Relaxed structures from a DFT study of an adlayer of atomic Al on Mo(321)

They can include metastable forms and reference structures, such as a clean host or a free molecule. Learned potentials proposed many of the starting structures, and made any amorphous part.

A slab (AlMo66), relaxed in rev-vdW-DF2 with the first 30 atoms held:
67
Lattice="9.9571 0 0 -1.9914 11.1768 0 0 0 25" pbc="T T F"
Mo 0 0 6
Mo 7.966 1.863 6
Mo 5.974 3.726 6
Mo 3.983 5.588 6
Mo 1.991 7.451 6
Mo 0 9.314 6
Mo 2.987 0.532 6.841
Mo 0.996 2.395 6.841
Mo 8.961 4.258 6.841
Mo 6.97 6.121 6.841
Mo 4.978 7.983 6.841
Mo 2.987 9.846 6.841
Mo 5.974 1.065 7.683
Mo 3.983 2.927 7.683
Mo 1.991 4.79 7.683
Mo 0 6.653 7.683
Mo 7.966 8.516 7.683
Mo 5.974 10.379 7.683
Mo 8.961 1.597 8.525
Mo 6.97 3.46 8.525
Mo 4.978 5.322 8.525
Mo 2.987 7.185 8.525
Mo 0.996 9.048 8.525
Mo -0.996 10.911 8.525
Mo 3.983 0.266 9.366
Mo 1.991 2.129 9.366
Mo 0 3.992 9.366
Mo 7.966 5.854 9.366
Mo 5.974 7.717 9.366
Mo 3.983 9.58 9.366
Mo 6.988 0.791 10.218
Mo 4.995 2.659 10.213
Mo 3.006 4.519 10.22
Mo 1.013 6.38 10.228
Mo -0.973 8.233 10.212
Mo 6.986 10.106 10.203
Mo 0.039 1.315 11.062
Mo 8.005 3.173 11.066
Mo 6.012 5.036 11.072
Mo 4.024 6.896 11.071
Mo 2.025 8.755 11.072
Mo 0.042 10.617 11.056
Mo 3.023 1.84 11.919
Mo 1.031 3.697 11.917
Mo -0.956 5.565 11.911
Mo 7.005 7.425 11.904
Mo 4.995 9.3 11.893
Mo 3.031 11.165 11.893
Mo 7.942 9.85 12.667
Mo 7.967 0.537 12.75
Mo 5.986 2.397 12.771
Mo 3.999 4.257 12.773
Mo 2.017 6.106 12.787
Mo 0.035 7.965 12.828
Mo 0.963 1.054 13.527
Mo 8.935 2.937 13.481
Mo 6.926 4.796 13.482
Mo 4.962 6.692 13.496
Mo 2.99 8.531 13.491
Mo 0.997 10.393 13.506
Mo 3.955 1.582 14.229
Mo 1.97 3.435 14.226
Mo -0.038 5.299 14.242
Mo 3.989 10.893 14.21
Mo 7.948 7.149 14.257
Mo 6.038 9.06 14.254
Al -1.011 9.54 15.061

A slab (AlMo66), relaxed in rev-vdW-DF2 with the first 30 atoms held:
67
Lattice="9.9571 0 0 -1.9914 11.1768 0 0 0 25" pbc="T T F"
Mo 0 0 6
Mo 7.966 1.863 6
Mo 5.974 3.726 6
Mo 3.983 5.588 6
Mo 1.991 7.451 6
Mo 0 9.314 6
Mo 2.987 0.532 6.841
Mo 0.996 2.395 6.841
Mo 8.961 4.258 6.841
Mo 6.97 6.121 6.841
Mo 4.978 7.983 6.841
Mo 2.987 9.846 6.841
Mo 5.974 1.065 7.683
Mo 3.983 2.927 7.683
Mo 1.991 4.79 7.683
Mo 0 6.653 7.683
Mo 7.966 8.516 7.683
Mo 5.974 10.379 7.683
Mo 8.961 1.597 8.525
Mo 6.97 3.46 8.525
Mo 4.978 5.322 8.525
Mo 2.987 7.185 8.525
Mo 0.996 9.048 8.525
Mo -0.996 10.911 8.525
Mo 3.983 0.266 9.366
Mo 1.991 2.129 9.366
Mo 0 3.992 9.366
Mo 7.966 5.854 9.366
Mo 5.974 7.717 9.366
Mo 3.983 9.58 9.366
Mo 6.99 0.79 10.217
Mo 4.999 2.655 10.211
Mo 3.006 4.516 10.217
Mo 1.017 6.384 10.219
Mo -0.971 8.242 10.217
Mo 6.992 10.106 10.218
Mo 0.039 1.308 11.058
Mo 8.004 3.17 11.068
Mo 6.009 5.032 11.07
Mo 4.021 6.897 11.07
Mo 2.026 8.759 11.077
Mo 0.037 10.613 11.065
Mo 3.025 1.845 11.904
Mo 1.025 3.716 11.895
Mo -0.953 5.569 11.905
Mo 7.011 7.429 11.907
Mo 5.015 9.29 11.907
Mo 3.029 11.154 11.9
Mo 7.985 0.511 12.759
Mo 6.007 2.38 12.766
Mo 4.005 4.255 12.769
Mo 2.017 6.09 12.781
Mo 0.025 7.963 12.786
Mo 7.985 9.82 12.761
Mo 0.949 1.086 13.473
Mo 8.929 2.961 13.477
Mo 6.939 4.817 13.486
Mo 4.943 6.677 13.49
Mo 2.955 8.527 13.486
Mo 0.968 10.391 13.53
Mo 4.018 1.617 14.247
Mo -0.019 5.294 14.233
Mo 7.943 7.142 14.228
Mo 5.956 9.011 14.216
Mo 3.957 10.899 14.225
Mo 1.975 3.4 14.259
Al 2.113 0.754 15.767

A slab (Al4Mo66), relaxed in rev-vdW-DF2 with the first 30 atoms held:
70
Lattice="9.9571 0 0 -1.9914 11.1768 0 0 0 25" pbc="T T F"
Mo 0 0 6
Mo 7.966 1.863 6
Mo 5.974 3.726 6
Mo 3.983 5.588 6
Mo 1.991 7.451 6
Mo 0 9.314 6
Mo 2.987 0.532 6.841
Mo 0.996 2.395 6.841
Mo 8.961 4.258 6.841
Mo 6.97 6.121 6.841
Mo 4.978 7.983 6.841
Mo 2.987 9.846 6.841
Mo 5.974 1.065 7.683
Mo 3.983 2.927 7.683
Mo 1.991 4.79 7.683
Mo 0 6.653 7.683
Mo 7.966 8.516 7.683
Mo 5.974 10.379 7.683
Mo 8.961 1.597 8.525
Mo 6.97 3.46 8.525
Mo 4.978 5.322 8.525
Mo 2.987 7.185 8.525
Mo 0.996 9.048 8.525
Mo -0.996 10.911 8.525
Mo 3.983 0.266 9.366
Mo 1.991 2.129 9.366
Mo 0 3.992 9.366
Mo 7.966 5.854 9.366
Mo 5.974 7.717 9.366
Mo 3.983 9.58 9.366
Mo 6.982 0.792 10.198
Mo 4.986 2.655 10.197
Mo 2.99 4.525 10.193
Mo 1.001 6.392 10.198
Mo -0.982 8.256 10.235
Mo 6.989 10.106 10.22
Mo 0.044 1.319 11.071
Mo 8.011 3.193 11.057
Mo 6.019 5.046 11.051
Mo 4.031 6.908 11.054
Mo 2.04 8.774 11.071
Mo 0.034 10.632 11.081
Mo 3.024 1.845 11.884
Mo 1.032 3.708 11.898
Mo -0.96 5.567 11.909
Mo 7.017 7.421 11.925
Mo 5.021 9.276 11.929
Mo 3.005 11.149 11.901
Mo 7.939 0.551 12.667
Mo 5.95 2.41 12.673
Mo 3.955 4.274 12.675
Mo 1.962 6.141 12.666
Mo 0.006 8.005 12.773
Mo 7.995 9.86 12.836
Mo 1.037 1.093 13.537
Mo 2.995 8.51 13.541
Mo 1.039 10.396 13.508
Mo 8.986 2.924 13.591
Mo 6.98 4.764 13.578
Mo 4.977 6.608 13.574
Mo 7.955 7.163 14.247
Mo 4.059 1.606 14.287
Mo 2.054 3.47 14.291
Mo 0.031 5.342 14.259
Mo 5.967 9.039 14.278
Mo 4.077 10.921 14.301
Al 8.879 0.36 15.113
Al 2.829 5.987 15.126
Al 6.838 2.273 15.17
Al 4.829 4.134 15.181

A slab (Al4Mo66), relaxed in rev-vdW-DF2 with the first 30 atoms held:
70
Lattice="9.9571 0 0 -1.9914 11.1768 0 0 0 25" pbc="T T F"
Mo 0 0 6
Mo 7.966 1.863 6
Mo 5.974 3.726 6
Mo 3.983 5.588 6
Mo 1.991 7.451 6
Mo 0 9.314 6
Mo 2.987 0.532 6.841
Mo 0.996 2.395 6.841
Mo 8.961 4.258 6.841
Mo 6.97 6.121 6.841
Mo 4.978 7.983 6.841
Mo 2.987 9.846 6.841
Mo 5.974 1.065 7.683
Mo 3.983 2.927 7.683
Mo 1.991 4.79 7.683
Mo 0 6.653 7.683
Mo 7.966 8.516 7.683
Mo 5.974 10.379 7.683
Mo 8.961 1.597 8.525
Mo 6.97 3.46 8.525
Mo 4.978 5.322 8.525
Mo 2.987 7.185 8.525
Mo 0.996 9.048 8.525
Mo -0.996 10.911 8.525
Mo 3.983 0.266 9.366
Mo 1.991 2.129 9.366
Mo 0 3.992 9.366
Mo 7.966 5.854 9.366
Mo 5.974 7.717 9.366
Mo 3.983 9.58 9.366
Mo 6.979 0.803 10.212
Mo 4.992 2.661 10.221
Mo 2.994 4.522 10.197
Mo 1.004 6.391 10.212
Mo -0.983 8.249 10.221
Mo 6.976 10.111 10.197
Mo 0.05 1.327 11.056
Mo 8.006 3.191 11.067
Mo 6.016 5.043 11.057
Mo 4.033 6.915 11.056
Mo 2.032 8.779 11.067
Mo 0.042 10.631 11.057
Mo 3.035 1.839 11.907
Mo 1.011 3.699 11.912
Mo -0.958 5.576 11.895
Mo 7.018 7.427 11.907
Mo 4.994 9.287 11.912
Mo 3.025 11.164 11.895
Mo 7.94 0.559 12.676
Mo 3.947 4.283 12.675
Mo 1.966 6.147 12.676
Mo 7.93 9.871 12.675
Mo 5.984 2.416 12.816
Mo 0.01 8.004 12.816
Mo 6.99 4.784 13.516
Mo 1.016 10.372 13.516
Mo 1.023 1.046 13.575
Mo 8.996 2.937 13.552
Mo 5.006 6.635 13.575
Mo 3.021 8.526 13.552
Mo 3.982 1.585 14.267
Mo 2.069 3.481 14.31
Mo 0.042 5.314 14.261
Mo 7.965 7.173 14.267
Mo 6.051 9.07 14.31
Mo 4.025 10.902 14.261
Al 8.859 0.377 15.118
Al 4.916 4.047 15.117
Al 2.885 5.966 15.118
Al -1.058 9.635 15.117

A slab (Al4Mo66), relaxed in rev-vdW-DF2 with the first 30 atoms held:
70
Lattice="9.9571 0 0 -1.9914 11.1768 0 0 0 25" pbc="T T F"
Mo 0 0 6
Mo 7.966 1.863 6
Mo 5.974 3.726 6
Mo 3.983 5.588 6
Mo 1.991 7.451 6
Mo 0 9.314 6
Mo 2.987 0.532 6.841
Mo 0.996 2.395 6.841
Mo 8.961 4.258 6.841
Mo 6.97 6.121 6.841
Mo 4.978 7.983 6.841
Mo 2.987 9.846 6.841
Mo 5.974 1.065 7.683
Mo 3.983 2.927 7.683
Mo 1.991 4.79 7.683
Mo 0 6.653 7.683
Mo 7.966 8.516 7.683
Mo 5.974 10.379 7.683
Mo 8.961 1.597 8.525
Mo 6.97 3.46 8.525
Mo 4.978 5.322 8.525
Mo 2.987 7.185 8.525
Mo 0.996 9.048 8.525
Mo -0.996 10.911 8.525
Mo 3.983 0.266 9.366
Mo 1.991 2.129 9.366
Mo 0 3.992 9.366
Mo 7.966 5.854 9.366
Mo 5.974 7.717 9.366
Mo 3.983 9.58 9.366
Mo 6.981 0.803 10.217
Mo 4.994 2.653 10.22
Mo 2.996 4.524 10.196
Mo 1 6.383 10.199
Mo -0.992 8.258 10.205
Mo 6.981 10.11 10.212
Mo 0.048 1.315 11.061
Mo 8.001 3.191 11.073
Mo 6.019 5.048 11.062
Mo 4.026 6.918 11.052
Mo 2.042 8.773 11.053
Mo 0.042 10.636 11.065
Mo 3.035 1.841 11.903
Mo 1.012 3.701 11.903
Mo -0.96 5.57 11.889
Mo 7.008 7.437 11.901
Mo 5.023 9.287 11.916
Mo 3.008 11.153 11.918
Mo 7.939 0.56 12.69
Mo 3.951 4.284 12.673
Mo 1.961 6.139 12.675
Mo -0.028 8.003 12.677
Mo 5.985 2.42 12.812
Mo 7.972 9.864 12.806
Mo 1.036 1.072 13.521
Mo 7.01 4.819 13.532
Mo 1.002 10.353 13.537
Mo 8.994 2.927 13.552
Mo 4.982 6.624 13.574
Mo 3.004 8.505 13.575
Mo 4.005 1.582 14.257
Mo 2.065 3.476 14.309
Mo 0.081 5.319 14.289
Mo 7.987 7.197 14.266
Mo 5.976 9.038 14.266
Mo 4.028 10.932 14.28
Al 8.963 0.27 15.078
Al 4.912 4.071 15.12
Al 0.861 7.83 15.124
Al 2.868 5.982 15.168

A slab (Al8Mo66), relaxed in rev-vdW-DF2 with the first 30 atoms held:
74
Lattice="9.9571 0 0 -1.9914 11.1768 0 0 0 25" pbc="T T F"
Mo 0 0 6
Mo 7.966 1.863 6
Mo 5.974 3.726 6
Mo 3.983 5.588 6
Mo 1.991 7.451 6
Mo 0 9.314 6
Mo 2.987 0.532 6.841
Mo 0.996 2.395 6.841
Mo 8.961 4.258 6.841
Mo 6.97 6.121 6.841
Mo 4.978 7.983 6.841
Mo 2.987 9.846 6.841
Mo 5.974 1.065 7.683
Mo 3.983 2.927 7.683
Mo 1.991 4.79 7.683
Mo 0 6.653 7.683
Mo 7.966 8.516 7.683
Mo 5.974 10.379 7.683
Mo 8.961 1.597 8.525
Mo 6.97 3.46 8.525
Mo 4.978 5.322 8.525
Mo 2.987 7.185 8.525
Mo 0.996 9.048 8.525
Mo -0.996 10.911 8.525
Mo 3.983 0.266 9.366
Mo 1.991 2.129 9.366
Mo 0 3.992 9.366
Mo 7.966 5.854 9.366
Mo 5.974 7.717 9.366
Mo 3.983 9.58 9.366
Mo 6.978 0.803 10.206
Mo 4.983 2.659 10.193
Mo 2.985 4.514 10.191
Mo 0.993 6.384 10.195
Mo -0.995 8.252 10.201
Mo 6.97 10.117 10.204
Mo 6.025 5.047 11.047
Mo 4.024 6.912 11.044
Mo 0.046 1.327 11.082
Mo 8.021 3.182 11.068
Mo 2.033 8.787 11.064
Mo 0.042 10.644 11.068
Mo 3.022 1.823 11.913
Mo 1.025 3.692 11.923
Mo -0.962 5.562 11.906
Mo 7.003 7.427 11.891
Mo 5.013 9.277 11.899
Mo 3.026 11.141 11.904
Mo 7.944 0.534 12.696
Mo 5.951 2.4 12.693
Mo 3.955 4.263 12.679
Mo 1.998 6.149 12.656
Mo -0.018 7.999 12.667
Mo 7.937 9.845 12.699
Mo 6.963 4.774 13.499
Mo 4.98 6.644 13.53
Mo 1.033 1.042 13.611
Mo 3.022 8.525 13.586
Mo 1.029 10.366 13.595
Mo 9.008 2.906 13.672
Mo 4.048 1.595 14.305
Mo 2.074 3.468 14.312
Mo 0.122 5.347 14.324
Mo 4.064 10.87 14.3
Mo 8.078 7.161 14.413
Mo 6.059 9.008 14.37
Al 8.813 0.377 15.188
Al 6.787 2.222 15.213
Al 4.792 4.1 15.209
Al 2.839 6.026 15.186
Al 0.858 7.902 15.172
Al -1.137 9.732 15.192
Al 8.131 4.645 15.911
Al 6.048 6.439 15.93

A slab (Al8Mo66), relaxed in rev-vdW-DF2 with the first 30 atoms held:
74
Lattice="9.9571 0 0 -1.9914 11.1768 0 0 0 25" pbc="T T F"
Mo 0 0 6
Mo 7.966 1.863 6
Mo 5.974 3.726 6
Mo 3.983 5.588 6
Mo 1.991 7.451 6
Mo 0 9.314 6
Mo 2.987 0.532 6.841
Mo 0.996 2.395 6.841
Mo 8.961 4.258 6.841
Mo 6.97 6.121 6.841
Mo 4.978 7.983 6.841
Mo 2.987 9.846 6.841
Mo 5.974 1.065 7.683
Mo 3.983 2.927 7.683
Mo 1.991 4.79 7.683
Mo 0 6.653 7.683
Mo 7.966 8.516 7.683
Mo 5.974 10.379 7.683
Mo 8.961 1.597 8.525
Mo 6.97 3.46 8.525
Mo 4.978 5.322 8.525
Mo 2.987 7.185 8.525
Mo 0.996 9.048 8.525
Mo -0.996 10.911 8.525
Mo 3.983 0.266 9.366
Mo 1.991 2.129 9.366
Mo 0 3.992 9.366
Mo 7.966 5.854 9.366
Mo 5.974 7.717 9.366
Mo 3.983 9.58 9.366
Mo 6.972 0.796 10.204
Mo 4.977 2.658 10.193
Mo 2.987 4.52 10.202
Mo 0.997 6.394 10.199
Mo -0.992 8.249 10.207
Mo 6.973 10.116 10.195
Mo 0.05 1.324 11.063
Mo 8.015 3.182 11.055
Mo 6.018 5.052 11.055
Mo 4.027 6.915 11.066
Mo 2.035 8.783 11.073
Mo 0.05 10.633 11.055
Mo 3.024 1.827 11.909
Mo 1.019 3.701 11.902
Mo -0.958 5.553 11.899
Mo 7 7.424 11.893
Mo 5.016 9.276 11.907
Mo 3.016 11.143 11.922
Mo 7.937 0.539 12.688
Mo 5.962 2.41 12.675
Mo 3.949 4.269 12.683
Mo 1.979 6.123 12.668
Mo -0.032 7.994 12.687
Mo 7.943 9.84 12.691
Mo 0.992 1.047 13.515
Mo 6.961 4.786 13.511
Mo 8.997 2.916 13.614
Mo 4.998 6.645 13.586
Mo 3.029 8.498 13.598
Mo 1.046 10.343 13.637
Mo 4.087 1.613 14.35
Mo 8.031 7.145 14.35
Mo 6.044 9.012 14.308
Mo 4.054 10.892 14.314
Mo 2.066 3.437 14.374
Mo 0.106 5.312 14.351
Al 8.83 0.376 15.183
Al 6.785 2.227 15.208
Al 4.843 4.159 15.185
Al 2.833 5.999 15.18
Al 0.859 7.853 15.171
Al -1.182 9.655 15.206
Al 2.148 0.813 15.86
Al 8.122 4.519 15.869

A slab (Al8Mo66), relaxed in rev-vdW-DF2 with the first 30 atoms held:
74
Lattice="9.9571 0 0 -1.9914 11.1768 0 0 0 25" pbc="T T F"
Mo 0 0 6
Mo 7.966 1.863 6
Mo 5.974 3.726 6
Mo 3.983 5.588 6
Mo 1.991 7.451 6
Mo 0 9.314 6
Mo 2.987 0.532 6.841
Mo 0.996 2.395 6.841
Mo 8.961 4.258 6.841
Mo 6.97 6.121 6.841
Mo 4.978 7.983 6.841
Mo 2.987 9.846 6.841
Mo 5.974 1.065 7.683
Mo 3.983 2.927 7.683
Mo 1.991 4.79 7.683
Mo 0 6.653 7.683
Mo 7.966 8.516 7.683
Mo 5.974 10.379 7.683
Mo 8.961 1.597 8.525
Mo 6.97 3.46 8.525
Mo 4.978 5.322 8.525
Mo 2.987 7.185 8.525
Mo 0.996 9.048 8.525
Mo -0.996 10.911 8.525
Mo 3.983 0.266 9.366
Mo 1.991 2.129 9.366
Mo 0 3.992 9.366
Mo 7.966 5.854 9.366
Mo 5.974 7.717 9.366
Mo 3.983 9.58 9.366
Mo 6.971 0.798 10.203
Mo 4.98 2.657 10.196
Mo 2.989 4.527 10.2
Mo 0.996 6.387 10.203
Mo -0.995 8.246 10.196
Mo 6.972 10.116 10.2
Mo 0.048 1.327 11.075
Mo 8.014 3.185 11.054
Mo 6.02 5.049 11.056
Mo 4.03 6.915 11.075
Mo 2.039 8.773 11.054
Mo 0.046 10.637 11.057
Mo 3.019 1.837 11.894
Mo 1.025 3.689 11.914
Mo -0.959 5.555 11.906
Mo 7.003 7.425 11.895
Mo 5.01 9.277 11.916
Mo 3.024 11.143 11.907
Mo 7.952 0.549 12.67
Mo 5.947 2.404 12.69
Mo 3.955 4.249 12.687
Mo 1.978 6.137 12.67
Mo -0.028 7.993 12.69
Mo 7.939 9.839 12.688
Mo 6.958 4.773 13.504
Mo 0.985 10.362 13.504
Mo 1.028 1.058 13.594
Mo 9.01 2.912 13.631
Mo 5.008 6.644 13.595
Mo 3.034 8.497 13.631
Mo 2.067 3.415 14.322
Mo 0.1 5.32 14.338
Mo 6.048 9.004 14.321
Mo 4.082 10.91 14.338
Mo 4.056 1.572 14.366
Mo 8.035 7.162 14.364
Al 8.816 0.386 15.171
Al 6.794 2.238 15.207
Al 4.839 4.122 15.192
Al 2.84 5.973 15.171
Al 0.817 7.826 15.206
Al -1.136 9.712 15.189
Al 8.107 4.554 15.866
Al 2.133 10.139 15.865

A slab (Al10Mo66), relaxed in rev-vdW-DF2 with the first 30 atoms held:
76
Lattice="9.9571 0 0 -1.9914 11.1768 0 0 0 25" pbc="T T F"
Mo 0 0 6
Mo 7.966 1.863 6
Mo 5.974 3.726 6
Mo 3.983 5.588 6
Mo 1.991 7.451 6
Mo 0 9.314 6
Mo 2.987 0.532 6.841
Mo 0.996 2.395 6.841
Mo 8.961 4.258 6.841
Mo 6.97 6.121 6.841
Mo 4.978 7.983 6.841
Mo 2.987 9.846 6.841
Mo 5.974 1.065 7.683
Mo 3.983 2.927 7.683
Mo 1.991 4.79 7.683
Mo 0 6.653 7.683
Mo 7.966 8.516 7.683
Mo 5.974 10.379 7.683
Mo 8.961 1.597 8.525
Mo 6.97 3.46 8.525
Mo 4.978 5.322 8.525
Mo 2.987 7.185 8.525
Mo 0.996 9.048 8.525
Mo -0.996 10.911 8.525
Mo 3.983 0.266 9.366
Mo 1.991 2.129 9.366
Mo 0 3.992 9.366
Mo 7.966 5.854 9.366
Mo 5.974 7.717 9.366
Mo 3.983 9.58 9.366
Mo 6.97 0.793 10.195
Mo 4.974 2.652 10.194
Mo 2.984 4.514 10.194
Mo 0.994 6.39 10.204
Mo -0.99 8.254 10.212
Mo 6.972 10.109 10.2
Mo 8.009 3.185 11.043
Mo 6.012 5.06 11.036
Mo 4.017 6.921 11.043
Mo 0.046 1.318 11.057
Mo 2.03 8.786 11.085
Mo 0.046 10.634 11.074
Mo 3.015 1.829 11.91
Mo 1.024 3.71 11.895
Mo -0.971 5.562 11.901
Mo 7 7.422 11.9
Mo 5.007 9.277 11.902
Mo 3.014 11.138 11.917
Mo 7.935 0.519 12.691
Mo 5.97 2.413 12.668
Mo 3.974 4.272 12.673
Mo 1.986 6.121 12.685
Mo -0.022 7.979 12.694
Mo 7.939 9.835 12.712
Mo 0.973 1.056 13.51
Mo 8.955 2.914 13.535
Mo 6.988 4.779 13.528
Mo 4.986 6.643 13.524
Mo 3.02 8.52 13.595
Mo 1.032 10.367 13.674
Mo 4.098 1.593 14.328
Mo 4.073 10.875 14.326
Mo 2.115 3.425 14.405
Mo 0.119 5.272 14.41
Mo 8.073 7.128 14.427
Mo 6.055 9.018 14.374
Al 8.793 0.367 15.221
Al 6.802 2.234 15.209
Al 4.824 4.107 15.196
Al 2.866 5.99 15.189
Al 0.869 7.824 15.18
Al -1.166 9.674 15.229
Al 2.117 0.962 15.935
Al 0.07 2.847 16.011
Al 8.016 4.717 16.03
Al 5.98 6.517 15.963

A slab (Al10Mo66), relaxed in rev-vdW-DF2 with the first 30 atoms held:
76
Lattice="9.9571 0 0 -1.9914 11.1768 0 0 0 25" pbc="T T F"
Mo 0 0 6
Mo 7.966 1.863 6
Mo 5.974 3.726 6
Mo 3.983 5.588 6
Mo 1.991 7.451 6
Mo 0 9.314 6
Mo 2.987 0.532 6.841
Mo 0.996 2.395 6.841
Mo 8.961 4.258 6.841
Mo 6.97 6.121 6.841
Mo 4.978 7.983 6.841
Mo 2.987 9.846 6.841
Mo 5.974 1.065 7.683
Mo 3.983 2.927 7.683
Mo 1.991 4.79 7.683
Mo 0 6.653 7.683
Mo 7.966 8.516 7.683
Mo 5.974 10.379 7.683
Mo 8.961 1.597 8.525
Mo 6.97 3.46 8.525
Mo 4.978 5.322 8.525
Mo 2.987 7.185 8.525
Mo 0.996 9.048 8.525
Mo -0.996 10.911 8.525
Mo 3.983 0.266 9.366
Mo 1.991 2.129 9.366
Mo 0 3.992 9.366
Mo 7.966 5.854 9.366
Mo 5.974 7.717 9.366
Mo 3.983 9.58 9.366
Mo 6.97 0.797 10.202
Mo 4.973 2.655 10.199
Mo 2.988 4.525 10.206
Mo 0.996 6.385 10.202
Mo -1.001 8.243 10.199
Mo 6.971 10.113 10.206
Mo 8.006 3.189 11.047
Mo 2.031 8.777 11.047
Mo 0.048 1.33 11.068
Mo 6.011 5.051 11.057
Mo 4.031 6.918 11.067
Mo 0.036 10.639 11.057
Mo 3.014 1.831 11.912
Mo 1.026 3.697 11.9
Mo -0.966 5.563 11.894
Mo 6.996 7.419 11.912
Mo 5.009 9.286 11.901
Mo 3.017 11.152 11.894
Mo 7.944 0.536 12.689
Mo 5.939 2.382 12.708
Mo 3.985 4.271 12.681
Mo 1.969 6.124 12.689
Mo -0.035 7.971 12.708
Mo 7.968 9.86 12.68
Mo 8.955 2.913 13.499
Mo 6.97 4.784 13.531
Mo 2.98 8.501 13.499
Mo 0.996 10.373 13.531
Mo 1.033 1.071 13.645
Mo 5.016 6.659 13.644
Mo 2.118 3.427 14.334
Mo 6.1 9.015 14.334
Mo 4.078 1.545 14.386
Mo 0.109 5.267 14.423
Mo 8.06 7.134 14.385
Mo 4.092 10.856 14.423
Al 8.816 0.347 15.198
Al 6.824 2.196 15.221
Al 4.868 4.08 15.186
Al 2.841 5.935 15.198
Al 0.85 7.784 15.221
Al -1.107 9.669 15.186
Al 0.146 2.758 15.923
Al 8.021 4.571 15.937
Al 4.129 8.345 15.923
Al 2.047 10.159 15.939

A slab (Al10Mo66), relaxed in rev-vdW-DF2 with the first 30 atoms held:
76
Lattice="9.9571 0 0 -1.9914 11.1768 0 0 0 25" pbc="T T F"
Mo 0 0 6
Mo 7.966 1.863 6
Mo 5.974 3.726 6
Mo 3.983 5.588 6
Mo 1.991 7.451 6
Mo 0 9.314 6
Mo 2.987 0.532 6.841
Mo 0.996 2.395 6.841
Mo 8.961 4.258 6.841
Mo 6.97 6.121 6.841
Mo 4.978 7.983 6.841
Mo 2.987 9.846 6.841
Mo 5.974 1.065 7.683
Mo 3.983 2.927 7.683
Mo 1.991 4.79 7.683
Mo 0 6.653 7.683
Mo 7.966 8.516 7.683
Mo 5.974 10.379 7.683
Mo 8.961 1.597 8.525
Mo 6.97 3.46 8.525
Mo 4.978 5.322 8.525
Mo 2.987 7.185 8.525
Mo 0.996 9.048 8.525
Mo -0.996 10.911 8.525
Mo 3.983 0.266 9.366
Mo 1.991 2.129 9.366
Mo 0 3.992 9.366
Mo 7.966 5.854 9.366
Mo 5.974 7.717 9.366
Mo 3.983 9.58 9.366
Mo 6.969 0.796 10.207
Mo 4.979 2.665 10.203
Mo 2.989 4.522 10.212
Mo 0.998 6.387 10.199
Mo -0.999 8.24 10.198
Mo 6.966 10.108 10.194
Mo 0.037 1.336 11.048
Mo 0.04 10.64 11.038
Mo 8.01 3.19 11.056
Mo 6.013 5.053 11.072
Mo 4.03 6.908 11.072
Mo 2.037 8.775 11.05
Mo 3.019 1.834 11.902
Mo 1.02 3.693 11.911
Mo -0.963 5.552 11.9
Mo 6.99 7.421 11.905
Mo 5.01 9.285 11.905
Mo 3.014 11.159 11.892
Mo 7.961 0.55 12.679
Mo 5.953 2.387 12.699
Mo 3.948 4.253 12.715
Mo 1.977 6.117 12.689
Mo -0.039 7.982 12.691
Mo 7.962 9.852 12.67
Mo 1.013 1.058 13.53
Mo 6.959 4.784 13.518
Mo 2.967 8.512 13.509
Mo 1.002 10.359 13.519
Mo 9.008 2.921 13.611
Mo 4.999 6.651 13.653
Mo 6.092 9.018 14.332
Mo 4.094 1.528 14.427
Mo 2.081 3.408 14.393
Mo 0.115 5.3 14.358
Mo 8.049 7.144 14.374
Mo 4.109 10.862 14.401
Al 8.86 0.376 15.171
Al 6.827 2.197 15.206
Al 4.869 4.074 15.196
Al 2.818 5.932 15.223
Al 0.843 7.815 15.21
Al -1.155 9.654 15.202
Al 8.122 4.52 15.873
Al 4.109 8.379 15.937
Al 2.016 0.887 15.96
Al 2.071 10.25 16

A slab (Al12Mo66), relaxed in rev-vdW-DF2 with the first 30 atoms held:
78
Lattice="9.9571 0 0 -1.9914 11.1768 0 0 0 25" pbc="T T F"
Mo 0 0 6
Mo 7.966 1.863 6
Mo 5.974 3.726 6
Mo 3.983 5.588 6
Mo 1.991 7.451 6
Mo 0 9.314 6
Mo 2.987 0.532 6.841
Mo 0.996 2.395 6.841
Mo 8.961 4.258 6.841
Mo 6.97 6.121 6.841
Mo 4.978 7.983 6.841
Mo 2.987 9.846 6.841
Mo 5.974 1.065 7.683
Mo 3.983 2.927 7.683
Mo 1.991 4.79 7.683
Mo 0 6.653 7.683
Mo 7.966 8.516 7.683
Mo 5.974 10.379 7.683
Mo 8.961 1.597 8.525
Mo 6.97 3.46 8.525
Mo 4.978 5.322 8.525
Mo 2.987 7.185 8.525
Mo 0.996 9.048 8.525
Mo -0.996 10.911 8.525
Mo 3.983 0.266 9.366
Mo 1.991 2.129 9.366
Mo 0 3.992 9.366
Mo 7.966 5.854 9.366
Mo 5.974 7.717 9.366
Mo 3.983 9.58 9.366
Mo 6.968 0.79 10.202
Mo 4.977 2.653 10.202
Mo 2.985 4.516 10.202
Mo 0.994 6.379 10.202
Mo -0.997 8.242 10.202
Mo 6.968 10.105 10.202
Mo 0.034 1.327 11.044
Mo 8 3.189 11.044
Mo 6.008 5.052 11.044
Mo 4.017 6.915 11.044
Mo 2.026 8.778 11.044
Mo 0.034 10.641 11.044
Mo 3.008 1.834 11.91
Mo 1.017 3.697 11.91
Mo -0.974 5.56 11.91
Mo 6.991 7.423 11.909
Mo 5 9.285 11.91
Mo 3.008 11.148 11.909
Mo 7.954 0.525 12.693
Mo 5.963 2.388 12.694
Mo 3.971 4.251 12.693
Mo 1.98 6.113 12.694
Mo -0.012 7.976 12.693
Mo 7.954 9.839 12.694
Mo 1.005 1.045 13.537
Mo 8.971 2.908 13.538
Mo 6.979 4.77 13.537
Mo 4.988 6.633 13.538
Mo 2.997 8.496 13.537
Mo 1.005 10.359 13.538
Mo 4.088 1.562 14.42
Mo 2.097 3.424 14.419
Mo 0.105 5.288 14.42
Mo 8.071 7.15 14.419
Mo 6.08 9.013 14.42
Mo 4.088 10.875 14.419
Al 8.817 0.399 15.218
Al 6.825 2.261 15.218
Al 4.834 4.124 15.218
Al 2.842 5.986 15.218
Al 0.851 7.85 15.218
Al -1.141 9.712 15.218
Al 1.98 1.102 16.067
Al -0.011 2.965 16.067
Al 7.954 4.827 16.067
Al 5.963 6.691 16.068
Al 3.971 8.553 16.067
Al 1.98 10.416 16.067
